Relaxed structures from a DFT study of the reaction N-H* + ZrCp(NMe2)3 → N-Zr(C5H5)(NMe2)2* + HNMe2 (first ligand exchange) on β-Si3N4(0001) with 6.0 NH2 and 6.0 NH per nm²

They can include metastable forms and reference structures, such as a clean host or a free molecule. Learned potentials proposed many of the starting structures, and made any amorphous part.

A slab (C9H61N71Si45Zr), relaxed in r2SCAN+rVV10 with the first 60 atoms held:
187
Lattice="13.1581 0 0 -6.5791 11.3953 0 0 0 30" pbc="T T F"
H 10.907 0.976 6
H 6.859 1.361 6
H 1.971 1.461 6
H 4.328 4.775 6
H 0.28 5.159 6
H 8.55 5.26 6
H -2.251 8.573 6
H 6.859 8.958 6
H 1.971 9.058 6
H 4.546 1.866 6.36
H -0.657 2.727 6.36
H 9.269 3.005 6.359
H -2.033 5.664 6.36
H 5.922 6.525 6.36
H 2.689 6.803 6.359
H 4.546 9.463 6.36
H -0.657 10.323 6.36
H -3.89 10.602 6.359
N 8.772 0 7.197
Si 10.487 0.212 7.197
Si 7.731 1.379 7.197
Si 1.52 2.207 7.197
N -0.203 2.392 7.197
N 4.609 2.426 7.197
N 8.752 2.779 7.197
N 2.193 3.798 7.197
Si 3.908 4.011 7.197
Si 1.152 5.177 7.197
Si 8.099 6.006 7.197
N -1.97 6.225 7.197
N 6.376 6.191 7.197
N 2.173 6.577 7.197
N -4.386 7.597 7.197
Si -2.672 7.809 7.197
Si 7.731 8.975 7.197
Si 1.52 9.804 7.197
N -0.203 9.989 7.197
N 4.609 10.023 7.197
N -4.406 10.375 7.197
N 4.386 0 8.649
N 10.985 1.02 8.649
N 1.97 1.372 8.649
N 6.783 1.406 8.649
Si 5.059 1.591 8.649
Si -1.152 2.42 8.649
Si 9.251 3.586 8.649
N -2.193 3.799 8.649
N 4.406 4.818 8.649
N 0.203 5.205 8.649
N 8.549 5.171 8.649
Si -1.52 5.389 8.649
Si 5.427 6.218 8.649
Si 2.672 7.384 8.649
N 4.386 7.597 8.649
N -2.173 8.617 8.649
N 1.97 8.969 8.649
N 6.782 9.003 8.649
Si 5.059 9.188 8.649
Si -1.152 10.017 8.649
Si -3.908 11.183 8.649
N 8.773 0.001 10.131
Si 10.494 0.201 10.101
Si 7.738 1.391 10.102
Si 1.506 2.211 10.098
N -0.219 2.396 10.095
N 4.616 2.413 10.093
N 8.761 2.793 10.095
N 2.192 3.8 10.13
Si 3.913 3.999 10.103
Si 1.156 5.19 10.113
Si 8.084 6.006 10.101
N -1.957 6.21 10.099
N 6.36 6.191 10.094
N 2.178 6.592 10.094
N -4.385 7.596 10.133
Si -2.663 7.795 10.101
Si 7.738 8.985 10.101
Si 1.505 9.805 10.1
N -0.219 9.989 10.093
N 4.618 10.012 10.094
N -4.399 10.386 10.091
N 1.949 1.374 11.546
N 4.382 -0.001 11.642
N 10.992 1.007 11.554
N 6.794 1.421 11.555
Si 5.073 1.586 11.554
Si -1.161 2.414 11.557
Si 9.247 3.604 11.556
N 4.416 4.797 11.556
N 0.224 5.224 11.583
N 8.53 5.176 11.557
Si -1.493 5.389 11.564
Si 5.413 6.205 11.554
Si 2.667 7.401 11.554
N 4.386 7.598 11.643
N -2.165 8.595 11.556
N 1.95 8.974 11.554
N 6.794 9.016 11.556
Si 5.075 9.183 11.554
Si -1.167 10.006 11.552
Si -3.915 11.198 11.55
N -2.192 3.804 11.656
N -0.151 2.428 12.938
N 4.567 2.445 12.938
N 8.756 2.724 12.936
N 6.416 6.22 12.937
N 2.194 6.522 12.936
N -0.162 10.026 12.932
N 4.557 10.048 12.936
N -4.404 10.316 12.929
Si 10.472 0.227 13.01
Si 7.72 1.366 13.018
Si 1.549 2.207 13.01
Si 3.906 4.019 13.022
Si 8.107 6.007 13.019
N -2.024 6.248 12.952
Si -2.687 7.83 13.02
Si 7.721 8.959 13.019
Si 1.531 9.814 13.01
Si 1.163 5.162 13.064
N 8.77 0.005 13.179
N 2.204 3.793 13.174
N 8.769 7.595 13.19
H 4.137 1.819 13.621
H 9.51 2.68 13.62
H -0.503 3.077 13.637
H -2.497 5.607 13.591
H 2.959 6.487 13.608
H 6.069 6.886 13.626
H 4.14 9.415 13.617
H -3.646 10.279 13.611
H -0.501 10.704 13.613
N 10.927 1.124 14.424
N 6.725 1.295 14.429
N 2.115 1.371 14.405
N 4.34 4.91 14.433
N 8.663 5.161 14.421
H -0.518 5.878 14.353
N -2.25 8.748 14.415
N 6.721 8.895 14.429
N 2.069 8.973 14.417
H 1.8 0.416 14.509
H 11.92 1.282 14.53
H 8.334 4.211 14.532
N 0.254 5.23 14.532
H 1.711 8.034 14.526
H 6.043 2.029 14.562
H 5.315 5.104 14.603
H -1.275 8.961 14.567
H 6.056 9.643 14.563
H 1.908 1.919 15.236
H 10.536 0.736 15.273
H 7.221 1.086 15.284
H 3.854 4.634 15.277
H 8.586 5.679 15.286
H -2.729 8.515 15.272
H 7.214 8.679 15.284
H 1.983 9.497 15.277
H -2.26 6.352 15.631
H 2.839 6.897 15.728
H 10.512 3.815 16.352
H 0.338 0.843 16.508
H -0.97 2.024 16.642
Zr 0.407 4.802 16.568
C -1.934 5.908 16.556
C 2.929 6.8 16.805
C -2.133 4.563 16.941
N 0.953 2.817 16.971
H 3.99 6.607 17.024
C -0.006 1.732 17.06
H 2.596 1.489 17.152
N 2.095 5.732 17.307
H 2.677 7.769 17.267
H 2.962 3.187 17.482
C 2.202 2.414 17.598
C -1.197 6.556 17.57
H -0.869 7.586 17.561
H -0.169 1.417 18.104
C -1.519 4.38 18.204
C -0.945 5.612 18.592
H 2.071 2.214 18.674
C 2.342 5.526 18.723
H -1.492 3.463 18.773
H 3.391 5.249 18.902
H 1.725 4.717 19.124
H 2.136 6.433 19.312
H -0.408 5.801 19.509

A slab (C9H61N71Si45Zr), relaxed in r2SCAN+rVV10 with the first 60 atoms held:
187
Lattice="13.1581 0 0 -6.5791 11.3953 0 0 0 30" pbc="T T F"
H 10.907 0.976 6
H 6.859 1.361 6
H 1.971 1.461 6
H 4.328 4.775 6
H 0.28 5.159 6
H 8.55 5.26 6
H -2.251 8.573 6
H 6.859 8.958 6
H 1.971 9.058 6
H 4.546 1.866 6.36
H -0.657 2.727 6.36
H 9.269 3.005 6.359
H -2.033 5.664 6.36
H 5.922 6.525 6.36
H 2.689 6.803 6.359
H 4.546 9.463 6.36
H -0.657 10.323 6.36
H -3.89 10.602 6.359
N 8.772 0 7.197
Si 10.487 0.212 7.197
Si 7.731 1.379 7.197
Si 1.52 2.207 7.197
N -0.203 2.392 7.197
N 4.609 2.426 7.197
N 8.752 2.779 7.197
N 2.193 3.798 7.197
Si 3.908 4.011 7.197
Si 1.152 5.177 7.197
Si 8.099 6.006 7.197
N -1.97 6.225 7.197
N 6.376 6.191 7.197
N 2.173 6.577 7.197
N -4.386 7.597 7.197
Si -2.672 7.809 7.197
Si 7.731 8.975 7.197
Si 1.52 9.804 7.197
N -0.203 9.989 7.197
N 4.609 10.023 7.197
N -4.406 10.375 7.197
N 4.386 0 8.649
N 10.985 1.02 8.649
N 1.97 1.372 8.649
N 6.783 1.406 8.649
Si 5.059 1.591 8.649
Si -1.152 2.42 8.649
Si 9.251 3.586 8.649
N -2.193 3.799 8.649
N 4.406 4.818 8.649
N 0.203 5.205 8.649
N 8.549 5.171 8.649
Si -1.52 5.389 8.649
Si 5.427 6.218 8.649
Si 2.672 7.384 8.649
N 4.386 7.597 8.649
N -2.173 8.617 8.649
N 1.97 8.969 8.649
N 6.782 9.003 8.649
Si 5.059 9.188 8.649
Si -1.152 10.017 8.649
Si -3.908 11.183 8.649
N 8.773 0 10.134
Si 10.494 0.202 10.102
Si 7.738 1.39 10.101
Si 1.506 2.211 10.101
N -0.22 2.395 10.096
N 4.615 2.412 10.091
N 8.761 2.792 10.095
N 2.191 3.801 10.133
Si 3.913 3.999 10.101
Si 1.155 5.192 10.115
Si 8.084 6.007 10.1
N -1.959 6.21 10.096
N 6.361 6.194 10.09
N 2.18 6.592 10.096
N -4.386 7.597 10.134
Si -2.664 7.794 10.1
Si 7.737 8.988 10.102
Si 1.506 9.804 10.103
N -0.218 9.987 10.093
N 4.618 10.013 10.094
N -4.401 10.389 10.093
Si 5.071 1.577 11.547
Si 5.411 6.213 11.546
N 10.994 1.004 11.559
N 1.949 1.379 11.554
N 6.792 1.418 11.553
Si -1.159 2.413 11.561
Si 9.247 3.602 11.555
N 4.421 4.799 11.553
N 0.224 5.232 11.582
N 8.525 5.174 11.556
Si -1.496 5.388 11.56
Si 2.666 7.398 11.559
N 4.384 7.601 11.639
N -2.167 8.594 11.554
N 1.949 8.972 11.559
N 6.793 9.023 11.557
Si 5.073 9.185 11.554
Si -1.167 10.003 11.552
Si -3.918 11.202 11.553
N -2.198 11.388 11.637
N -2.192 3.802 11.655
N -0.149 2.433 12.943
N 4.545 2.428 12.922
N 8.758 2.715 12.932
N -2.051 6.246 12.939
N 6.416 6.25 12.923
N 2.197 6.521 12.946
N -0.163 10.022 12.932
N 4.554 10.046 12.938
N -4.41 10.328 12.937
Si 10.471 0.225 13.016
Si 7.719 1.359 13.017
Si 1.551 2.219 13.02
Si 3.911 4.013 13.012
Si 8.103 6.016 13.01
Si -2.693 7.834 13.017
Si 7.717 8.969 13.023
Si 1.529 9.805 13.019
Si 1.149 5.17 13.077
N 2.207 3.807 13.19
N 8.764 7.602 13.193
N 2.19 11.393 13.187
H 4.112 1.802 13.601
H 9.514 2.667 13.614
H -0.488 3.107 13.628
H -2.532 5.603 13.57
H 2.94 6.521 13.643
H 6.076 6.927 13.604
H 4.142 9.411 13.62
H -3.654 10.294 13.62
H -0.506 10.695 13.616
H -0.619 5.823 14.252
N 10.93 1.124 14.427
N 6.717 1.298 14.423
N 2.122 1.401 14.428
N 4.463 4.853 14.419
H 5.45 5.077 14.4
N 8.631 5.149 14.407
N -2.249 8.75 14.411
N 6.717 8.901 14.431
N 2.059 8.967 14.439
H 11.923 1.3 14.519
H 6.027 2.028 14.535
H 8.314 4.191 14.481
N 0.173 5.217 14.492
H 1.795 0.457 14.577
H 1.686 8.035 14.567
H -1.271 8.946 14.569
H 6.055 9.649 14.572
H 10.554 0.734 15.282
H 7.209 1.112 15.285
H 1.982 1.979 15.251
H 4.238 4.356 15.271
H 8.524 5.639 15.284
H -2.734 8.523 15.265
H 7.206 8.67 15.285
H 1.96 9.512 15.285
H -2.467 6.374 15.603
H 2.579 5.407 15.852
H 3.022 7.085 16.088
H 10.495 3.779 16.193
C -2.16 5.919 16.529
H -0.755 2.086 16.57
Zr 0.204 5.001 16.587
C 2.718 6.176 16.625
H 0.678 1.063 16.682
C -2.254 4.541 16.843
C 0.177 1.938 17.121
N 1.006 3.126 17.066
H 3.57 5.851 17.243
H 2.828 2.093 17.393
N 1.508 6.351 17.398
C -1.545 6.577 17.613
H -1.306 7.629 17.66
C 2.229 2.914 17.817
H 2.849 3.812 17.821
H 1.873 8.37 17.88
C -1.707 4.354 18.134
H -0.082 1.668 18.158
C 1.63 7.41 18.362
C -1.26 5.608 18.605
H -1.623 3.416 18.662
H 2.022 2.648 18.866
H 0.706 7.536 18.925
H 2.438 7.204 19.081
H -0.771 5.787 19.552

A slab (C9H61N71Si45Zr), relaxed in r2SCAN+rVV10 with the first 60 atoms held:
187
Lattice="13.1581 0 0 -6.5791 11.3953 0 0 0 30" pbc="T T F"
H 10.907 0.976 6
H 6.859 1.361 6
H 1.971 1.461 6
H 4.328 4.775 6
H 0.28 5.159 6
H 8.55 5.26 6
H -2.251 8.573 6
H 6.859 8.958 6
H 1.971 9.058 6
H 4.546 1.866 6.36
H -0.657 2.727 6.36
H 9.269 3.005 6.359
H -2.033 5.664 6.36
H 5.922 6.525 6.36
H 2.689 6.803 6.359
H 4.546 9.463 6.36
H -0.657 10.323 6.36
H -3.89 10.602 6.359
N 8.772 0 7.197
Si 10.487 0.212 7.197
Si 7.731 1.379 7.197
Si 1.52 2.207 7.197
N -0.203 2.392 7.197
N 4.609 2.426 7.197
N 8.752 2.779 7.197
N 2.193 3.798 7.197
Si 3.908 4.011 7.197
Si 1.152 5.177 7.197
Si 8.099 6.006 7.197
N -1.97 6.225 7.197
N 6.376 6.191 7.197
N 2.173 6.577 7.197
N -4.386 7.597 7.197
Si -2.672 7.809 7.197
Si 7.731 8.975 7.197
Si 1.52 9.804 7.197
N -0.203 9.989 7.197
N 4.609 10.023 7.197
N -4.406 10.375 7.197
N 4.386 0 8.649
N 10.985 1.02 8.649
N 1.97 1.372 8.649
N 6.783 1.406 8.649
Si 5.059 1.591 8.649
Si -1.152 2.42 8.649
Si 9.251 3.586 8.649
N -2.193 3.799 8.649
N 4.406 4.818 8.649
N 0.203 5.205 8.649
N 8.549 5.171 8.649
Si -1.52 5.389 8.649
Si 5.427 6.218 8.649
Si 2.672 7.384 8.649
N 4.386 7.597 8.649
N -2.173 8.617 8.649
N 1.97 8.969 8.649
N 6.782 9.003 8.649
Si 5.059 9.188 8.649
Si -1.152 10.017 8.649
Si -3.908 11.183 8.649
N 8.773 0 10.134
Si 10.494 0.203 10.102
Si 7.738 1.39 10.101
Si 1.506 2.211 10.101
N -0.22 2.395 10.096
N 4.615 2.412 10.091
N 8.761 2.792 10.094
N 2.191 3.801 10.133
Si 3.912 3.999 10.101
Si 1.155 5.192 10.115
Si 8.084 6.007 10.1
N -1.959 6.21 10.096
N 6.361 6.194 10.09
N 2.179 6.592 10.096
N -4.386 7.597 10.133
Si -2.664 7.794 10.1
Si 7.737 8.988 10.102
Si 1.507 9.804 10.103
N -0.218 9.987 10.093
N 4.618 10.013 10.094
N -4.401 10.389 10.093
Si 5.071 1.577 11.547
Si 5.411 6.213 11.546
N 10.994 1.005 11.559
N 1.949 1.379 11.554
N 6.792 1.417 11.553
Si -1.159 2.413 11.561
Si 9.247 3.602 11.555
N 4.42 4.799 11.552
N 0.224 5.231 11.583
N 8.525 5.174 11.556
Si -1.496 5.388 11.56
Si 2.665 7.398 11.559
N 4.383 7.601 11.639
N -2.166 8.594 11.554
N 1.949 8.972 11.559
N 6.793 9.022 11.557
Si 5.073 9.186 11.554
Si -1.166 10.003 11.552
Si -3.917 11.201 11.553
N -2.198 11.388 11.638
N -2.192 3.802 11.655
N -0.149 2.433 12.943
N 4.546 2.429 12.922
N 8.758 2.715 12.932
N -2.05 6.245 12.94
N 6.416 6.25 12.923
N 2.197 6.522 12.946
N -0.162 10.021 12.933
N 4.555 10.046 12.938
N -4.41 10.328 12.937
Si 10.472 0.225 13.015
Si 7.719 1.359 13.017
Si 1.551 2.219 13.02
Si 3.911 4.013 13.012
Si 8.102 6.016 13.01
Si -2.693 7.834 13.017
Si 7.717 8.969 13.022
Si 1.53 9.805 13.019
Si 1.149 5.17 13.078
N 2.208 3.807 13.189
N 8.764 7.602 13.192
N 2.191 11.393 13.187
H 4.113 1.802 13.601
H 9.514 2.668 13.614
H -0.488 3.105 13.629
H -2.533 5.603 13.57
H 2.94 6.521 13.642
H 6.076 6.927 13.604
H 4.143 9.411 13.62
H -3.655 10.293 13.62
H -0.505 10.695 13.617
H -0.62 5.819 14.254
N 10.93 1.124 14.428
N 6.716 1.298 14.422
N 2.122 1.401 14.429
N 4.462 4.854 14.418
H 5.45 5.079 14.399
N 8.631 5.149 14.407
N -2.25 8.75 14.411
N 6.718 8.9 14.431
N 2.063 8.969 14.438
H 11.922 1.298 14.521
H 6.027 2.028 14.535
H 8.313 4.192 14.481
N 0.174 5.215 14.494
H 1.795 0.456 14.576
H 1.693 8.036 14.571
H -1.273 8.947 14.57
H 6.055 9.648 14.573
H 10.55 0.736 15.282
H 7.207 1.11 15.285
H 1.979 1.978 15.251
H 4.238 4.357 15.271
H 8.522 5.64 15.284
H -2.736 8.523 15.266
H 7.206 8.667 15.285
H 1.967 9.515 15.284
H -2.466 6.37 15.606
H 2.574 5.399 15.852
H 3.017 7.077 16.093
H 10.493 3.773 16.189
C -2.16 5.912 16.532
H -0.764 2.069 16.582
Zr 0.201 4.992 16.589
C 2.716 6.165 16.628
H 0.672 1.05 16.689
C -2.257 4.533 16.842
C 0.17 1.925 17.129
N 0.997 3.114 17.068
H 3.571 5.839 17.24
H 2.818 2.078 17.384
N 1.509 6.334 17.407
C -1.546 6.566 17.618
H -1.305 7.618 17.669
C 2.225 2.904 17.81
H 2.847 3.799 17.804
H 1.883 8.347 17.905
C -1.712 4.343 18.134
H -0.083 1.656 18.168
C 1.638 7.384 18.381
C -1.263 5.595 18.608
H -1.63 3.404 18.659
H 2.027 2.643 18.862
H 0.716 7.51 18.946
H 2.446 7.17 19.096
H -0.777 5.771 19.556

A slab (C9H61N71Si45Zr), relaxed in r2SCAN+rVV10 with the first 60 atoms held:
187
Lattice="13.1581 0 0 -6.5791 11.3953 0 0 0 30" pbc="T T F"
H 10.907 0.976 6
H 6.859 1.361 6
H 1.971 1.461 6
H 4.328 4.775 6
H 0.28 5.159 6
H 8.55 5.26 6
H -2.251 8.573 6
H 6.859 8.958 6
H 1.971 9.058 6
H 4.546 1.866 6.36
H -0.657 2.727 6.36
H 9.268 3.005 6.359
H -2.033 5.664 6.36
H 5.922 6.525 6.36
H 2.69 6.803 6.359
H 4.546 9.463 6.36
H -0.657 10.323 6.36
H -3.89 10.602 6.359
N 8.772 0 7.197
Si 10.487 0.212 7.197
Si 7.731 1.378 7.197
Si 1.52 2.207 7.197
N -0.203 2.392 7.197
N 4.609 2.426 7.197
N 8.752 2.779 7.197
N 2.193 3.798 7.197
Si 3.908 4.011 7.197
Si 1.152 5.177 7.197
Si 8.099 6.006 7.197
N -1.97 6.225 7.197
N 6.376 6.19 7.197
N 2.173 6.577 7.197
N -4.386 7.597 7.197
Si -2.672 7.809 7.197
Si 7.731 8.975 7.197
Si 1.52 9.804 7.197
N -0.203 9.989 7.197
N 4.609 10.023 7.197
N -4.406 10.375 7.197
N 4.386 0 8.649
N 10.985 1.02 8.649
N 1.97 1.372 8.649
N 6.782 1.406 8.649
Si 5.059 1.591 8.649
Si -1.152 2.42 8.649
Si 9.251 3.586 8.649
N -2.193 3.798 8.649
N 4.406 4.818 8.649
N 0.203 5.205 8.649
N 8.549 5.171 8.649
Si -1.52 5.39 8.649
Si 5.427 6.218 8.649
Si 2.672 7.384 8.649
N 4.386 7.597 8.649
N -2.173 8.617 8.649
N 1.97 8.969 8.649
N 6.782 9.003 8.649
Si 5.059 9.188 8.649
Si -1.152 10.017 8.649
Si -3.908 11.183 8.649
Si 10.49 0.199 10.101
Si 7.739 1.389 10.101
Si 1.506 2.207 10.102
N -0.218 2.39 10.094
N 4.613 2.412 10.091
N 8.762 2.791 10.091
N 2.193 3.799 10.133
Si 3.914 3.997 10.1
Si 1.161 5.191 10.101
Si 8.085 6.007 10.101
N -1.961 6.213 10.094
N 6.359 6.191 10.095
N 2.181 6.593 10.096
N -4.387 7.598 10.133
Si -2.665 7.798 10.103
Si 7.735 8.987 10.102
Si 1.505 9.8 10.115
N -0.22 9.987 10.097
N 4.614 10.007 10.096
N -4.401 10.388 10.094
N 2.192 11.393 10.133
Si 5.072 1.579 11.547
Si 9.256 3.603 11.548
N 10.989 0.999 11.553
N 1.948 1.372 11.557
N 6.792 1.429 11.553
Si -1.163 2.402 11.554
N -2.185 3.798 11.638
N 4.415 4.796 11.556
N 0.219 5.223 11.555
N 8.534 5.174 11.554
Si -1.501 5.384 11.552
Si 5.414 6.207 11.555
Si 2.66 7.406 11.56
N -2.166 8.597 11.559
N 1.937 8.973 11.583
N 6.791 9.019 11.559
Si 5.069 9.185 11.561
Si -1.161 10.005 11.559
Si -3.913 11.196 11.554
N -2.196 11.391 11.639
N 4.382 7.596 11.655
N -0.16 2.413 12.937
N 4.539 2.432 12.925
N 8.78 2.723 12.923
N -2.019 6.244 12.933
N 6.427 6.227 12.932
N 2.196 6.499 12.941
N -0.168 10.038 12.946
N 4.547 10.05 12.943
N -4.399 10.317 12.938
Si 10.461 0.234 13.019
Si 7.727 1.38 13.012
Si 1.533 2.2 13.022
Si 3.897 4.009 13.011
Si 1.142 5.147 13.018
Si 8.121 6.005 13.017
Si -2.678 7.817 13.019
Si 7.727 8.956 13.016
Si 1.526 9.807 13.076
N 8.758 0.009 13.186
N 2.192 3.79 13.193
N -4.384 7.595 13.186
H 4.122 1.798 13.606
H 9.539 2.662 13.602
H -0.51 3.082 13.622
H -2.429 5.61 13.618
H 2.993 6.402 13.571
H 6.09 6.906 13.614
H 4.133 9.42 13.629
H -3.643 10.277 13.621
H -0.538 10.682 13.642
H 1.847 7.953 14.26
N 10.882 1.139 14.427
N 2.092 1.367 14.431
N 6.727 1.429 14.421
H 6.039 2.172 14.413
N 4.383 4.9 14.408
N 0.129 5.076 14.414
N 8.674 5.168 14.424
N -2.219 8.697 14.436
N 6.719 8.903 14.428
H 8.385 4.207 14.538
H 5.371 5.104 14.483
N 1.973 8.944 14.495
H 6.071 9.675 14.52
H 1.775 0.419 14.57
H 11.863 1.324 14.579
H -0.527 5.826 14.575
H -1.225 8.846 14.561
H 10.449 0.726 15.248
H 7.274 1.475 15.272
H 2.046 1.905 15.285
H 4.012 4.562 15.285
H 0.571 4.769 15.268
H 8.59 5.689 15.286
H -2.636 8.337 15.285
H 7.245 8.771 15.283
H 2.313 6.092 15.617
H 0.525 10.909 15.853
H 4.661 7.249 16.146
H -1.127 10.401 16.133
C 2.571 6.591 16.536
Zr 2.154 9.089 16.589
H 5.175 9.807 16.594
C -0.181 10.624 16.645
H 11.859 0.168 16.737
C 3.812 7.214 16.817
N 3.349 10.744 17.065
C 4.794 10.666 17.15
H 6.239 0.126 17.265
H 9.841 1.446 17.358
N 0.326 9.507 17.412
C 1.718 6.79 17.639
H 0.693 6.459 17.713
C 9.453 0.511 17.793
H 8.364 0.565 17.782
H -1.563 8.718 17.923
C 3.724 7.785 18.108
H 5.137 10.575 18.194
C -0.625 9.054 18.392
C 2.429 7.533 18.612
H 4.501 8.335 18.615
H 9.774 0.491 18.847
H -0.223 8.227 18.976
H -0.891 9.862 19.09
H 2.049 7.867 19.566

A slab (C9H61N71Si45Zr), relaxed in r2SCAN+rVV10 with the first 60 atoms held:
187
Lattice="13.1581 0 0 -6.5791 11.3953 0 0 0 30" pbc="T T F"
H 10.907 0.976 6
H 6.859 1.361 6
H 1.971 1.461 6
H 4.328 4.775 6
H 0.28 5.159 6
H 8.55 5.26 6
H -2.251 8.573 6
H 6.859 8.958 6
H 1.971 9.058 6
H 4.546 1.866 6.36
H -0.657 2.727 6.36
H 9.268 3.005 6.359
H -2.033 5.664 6.36
H 5.922 6.525 6.36
H 2.69 6.803 6.359
H 4.546 9.463 6.36
H -0.657 10.323 6.36
H -3.89 10.602 6.359
N 8.772 0 7.197
Si 10.487 0.212 7.197
Si 7.731 1.378 7.197
Si 1.52 2.207 7.197
N -0.203 2.392 7.197
N 4.609 2.426 7.197
N 8.752 2.779 7.197
N 2.193 3.798 7.197
Si 3.908 4.011 7.197
Si 1.152 5.177 7.197
Si 8.099 6.006 7.197
N -1.97 6.225 7.197
N 6.376 6.19 7.197
N 2.173 6.577 7.197
N -4.386 7.597 7.197
Si -2.672 7.809 7.197
Si 7.731 8.975 7.197
Si 1.52 9.804 7.197
N -0.203 9.989 7.197
N 4.609 10.023 7.197
N -4.406 10.375 7.197
N 4.386 0 8.649
N 10.985 1.02 8.649
N 1.97 1.372 8.649
N 6.782 1.406 8.649
Si 5.059 1.591 8.649
Si -1.152 2.42 8.649
Si 9.251 3.586 8.649
N -2.193 3.798 8.649
N 4.406 4.818 8.649
N 0.203 5.205 8.649
N 8.549 5.171 8.649
Si -1.52 5.39 8.649
Si 5.427 6.218 8.649
Si 2.672 7.384 8.649
N 4.386 7.597 8.649
N -2.173 8.617 8.649
N 1.97 8.969 8.649
N 6.782 9.003 8.649
Si 5.059 9.188 8.649
Si -1.152 10.017 8.649
Si -3.908 11.183 8.649
N 8.775 0.002 10.13
Si 10.496 0.204 10.113
Si 7.74 1.39 10.099
Si 1.504 2.206 10.102
N -0.221 2.389 10.099
N 4.615 2.414 10.093
N 8.765 2.79 10.096
N 2.191 3.796 10.131
Si 3.912 3.999 10.1
Si 1.159 5.188 10.101
Si 8.086 6.005 10.101
N -1.963 6.21 10.096
N 6.361 6.191 10.093
N 2.18 6.59 10.095
N -4.386 7.597 10.13
Si -2.665 7.797 10.101
Si 7.737 8.987 10.1
Si 1.507 9.808 10.101
N -0.219 9.991 10.094
N 4.618 10.013 10.094
N -4.398 10.388 10.096
N 6.796 1.421 11.549
N 4.405 4.81 11.549
Si 5.413 6.211 11.55
N 10.996 0.995 11.579
N 1.95 1.373 11.556
Si 5.077 1.59 11.554
Si -1.159 2.4 11.567
Si 9.252 3.597 11.558
N 0.216 5.219 11.557
N 8.536 5.17 11.552
Si -1.503 5.383 11.556
Si 2.664 7.405 11.555
N 4.383 7.599 11.644
N -2.167 8.598 11.556
N 1.949 8.975 11.552
N 6.791 9.017 11.553
Si 5.07 9.186 11.555
Si -1.161 10.005 11.557
Si -3.911 11.196 11.559
N 4.387 0.001 11.653
N -2.187 3.794 11.658
N 4.565 2.467 12.926
N 8.756 2.72 12.94
N -2.013 6.246 12.941
N 6.419 6.215 12.929
N 2.166 6.538 12.941
N -0.16 10.007 12.942
N 4.551 10.036 12.942
N -4.402 10.312 12.945
Si 7.721 1.358 13.012
Si 1.557 2.219 13.016
N -0.146 2.427 12.956
Si 3.901 4.038 13.014
Si 1.147 5.173 13.017
Si 8.111 6.002 13.01
Si -2.679 7.818 13.016
Si 7.722 8.946 13.01
Si 1.536 9.803 13.021
Si 10.473 0.22 13.06
N 2.195 3.812 13.18
N -4.382 7.589 13.174
N 2.185 11.393 13.175
H 4.144 1.838 13.611
H 9.486 2.702 13.649
H -0.454 3.155 13.602
H -2.444 5.615 13.616
H 2.913 6.511 13.633
H 6.086 6.891 13.616
H 4.11 9.394 13.602
H -3.619 10.219 13.594
H -0.494 10.693 13.619
H 11.913 1.379 14.329
N 6.697 1.296 14.396
N 2.181 1.388 14.39
N 4.34 4.934 14.427
N 0.142 5.09 14.428
N 8.663 5.179 14.424
N -2.248 8.724 14.425
N 6.707 8.848 14.406
N 2.113 9.004 14.431
H 1.999 0.401 14.475
N 10.973 1.01 14.512
H 6.041 2.053 14.526
H 5.995 9.559 14.499
H 8.342 4.235 14.587
H 5.322 5.131 14.562
H -0.526 5.838 14.554
H -1.271 8.941 14.56
H 1.794 8.075 14.657
H 2.221 9.603 15.242
H 7.169 1.058 15.254
H 2.143 1.866 15.277
H 3.912 4.597 15.278
H 0.652 4.906 15.282
H 8.607 5.736 15.264
H -2.68 8.404 15.281
H 7.211 8.709 15.272
H -6.166 11.216 15.563
H -2.144 3.739 15.712
C -0.007 0.015 16.535
Zr 10.711 0.764 16.567
C 10.667 3.835 16.742
H 0.332 2.201 16.796
H 9.967 4.681 16.776
H 0.55 10.839 16.752
H 7.865 1.033 17.066
H 5.759 9.427 17.12
N 2.641 10.81 17.131
C -0.052 1.268 17.185
N 10.038 2.616 17.202
H 1.885 8.842 17.272
C 1.314 11.369 17.341
H -1.626 4.112 17.373
C 5.903 10.472 17.35
H 3.633 8.981 17.464
C 2.687 9.472 17.687
C 12.426 1.1 18.417
H 1.012 11.302 18.398
C 9.498 2.784 18.533
H 8.642 3.476 18.531
C 5.457 11.144 18.517
H 2.546 9.481 18.779
H 9.149 1.832 18.944
H -0.935 1.876 19.139
H 10.242 3.196 19.235
H 4.902 10.701 19.331
